Relaxed structures: Fm-3m YSb(100) on Fm-3m Cu(111)

3 cells of YSb(100) on 10 of Cu(111), with [011] along [1-21]; the film is strained by −0.2% and −3.9% in the plane and +0.6% along its normal. The learned potential PET-MAD placed the film on the substrate, for up to three pairs of terminations. DFT then relaxed up to 6 Å on each side of the interface, with the rest of the substrate held and the rest of the film rigid, and the same atoms of each slab alone.

The interface (60 Cu, 12 Sb and 12 Y atoms), relaxed in r2SCAN+rVV10:
84
Lattice="0 4.3716 0 -12.6197 0 0 0 0 35.84" pbc="T T F"
Cu -11.357 0.724 6.902
Cu -8.833 0.724 6.902
Cu -6.309 0.724 6.902
Cu -3.785 0.724 6.902
Cu -1.261 0.724 6.902
Cu -10.095 2.909 6.902
Cu -7.571 2.909 6.902
Cu -5.047 2.909 6.902
Cu -2.523 2.909 6.902
Cu 0.001 2.909 6.902
Cu -10.096 1.452 8.929
Cu -7.572 1.452 8.929
Cu -5.048 1.452 8.929
Cu -2.524 1.452 8.929
Cu 0 1.452 8.929
Cu -11.358 3.638 8.929
Cu -8.834 3.638 8.929
Cu -6.31 3.638 8.929
Cu -3.786 3.638 8.929
Cu -1.262 3.638 8.929
Cu -12.615 0.002 10.962
Cu -10.091 0.002 10.962
Cu -7.567 0.002 10.962
Cu -5.043 0.002 10.962
Cu -2.519 0.002 10.962
Cu -11.353 2.188 10.962
Cu -8.829 2.188 10.962
Cu -6.305 2.188 10.962
Cu -3.781 2.188 10.962
Cu -1.257 2.188 10.962
Cu -11.357 0.722 13.004
Cu -8.826 0.722 13.007
Cu -6.307 0.727 13.001
Cu -3.784 0.724 13.005
Cu -1.255 0.723 13.002
Cu -12.615 2.917 13.009
Cu -10.086 2.912 13.018
Cu -7.571 2.918 13.011
Cu -5.04 2.918 13.011
Cu -2.526 2.914 13.014
Cu -10.098 1.433 15.039
Cu -2.509 1.44 15.036
Cu -12.618 1.457 15.043
Cu -7.558 1.46 15.044
Cu -5.057 1.459 15.039
Cu -11.34 3.626 15.064
Cu -8.829 3.644 15.085
Cu -6.303 3.644 15.053
Cu -1.274 3.628 15.057
Cu -3.784 3.656 15.083
Cu -3.772 2.175 17.041
Cu 0.001 4.366 17.032
Cu -7.562 0.026 17.091
Cu -5.045 0.028 17.108
Cu -11.357 2.159 17.113
Cu -8.845 2.161 17.068
Cu -6.309 2.234 17.13
Cu -1.253 2.178 17.125
Cu -10.092 4.327 17.144
Cu -2.522 4.351 17.14
Sb -10.388 1.117 19.48
Sb -6.187 1.052 19.468
Sb -1.983 1.097 19.49
Y -12.497 3.283 19.695
Y -8.287 3.27 19.709
Y -4.084 3.265 19.705
Y -10.393 1.088 22.672
Y -6.185 1.085 22.671
Y -1.978 1.087 22.672
Sb -12.495 3.273 22.735
Sb -8.289 3.272 22.74
Sb -4.083 3.272 22.739
Sb -10.392 1.086 25.761
Sb -6.186 1.086 25.761
Sb -1.979 1.086 25.761
Y -12.494 3.271 25.846
Y -8.287 3.271 25.846
Y -4.081 3.271 25.846
Y -10.395 1.087 28.76
Y -6.188 1.087 28.76
Y -1.981 1.087 28.76
Sb -12.497 3.272 29.041
Sb -8.29 3.272 29.041
Sb -4.084 3.272 29.041

The strained slab of Fm-3m YSb(100) alone (12 Sb and 12 Y atoms), relaxed in r2SCAN+rVV10:
24
Lattice="0 4.3716 0 -12.6197 0 0 0 0 23.04" pbc="T T F"
Sb -10.389 1.073 6.73
Sb -6.183 1.073 6.73
Sb -1.976 1.073 6.73
Y -12.492 3.258 6.981
Y -8.286 3.258 6.981
Y -4.079 3.258 6.981
Y -10.389 1.072 9.911
Y -6.182 1.072 9.911
Y -1.976 1.072 9.911
Sb -12.492 3.258 10.007
Sb -8.285 3.258 10.007
Sb -4.079 3.258 10.007
Sb -10.388 1.071 13.025
Sb -6.181 1.071 13.025
Sb -1.975 1.071 13.025
Y -12.49 3.256 13.11
Y -8.283 3.256 13.11
Y -4.077 3.256 13.11
Y -10.39 1.072 16.025
Y -6.184 1.072 16.025
Y -1.977 1.072 16.025
Sb -12.493 3.257 16.306
Sb -8.286 3.257 16.306
Sb -4.08 3.257 16.306
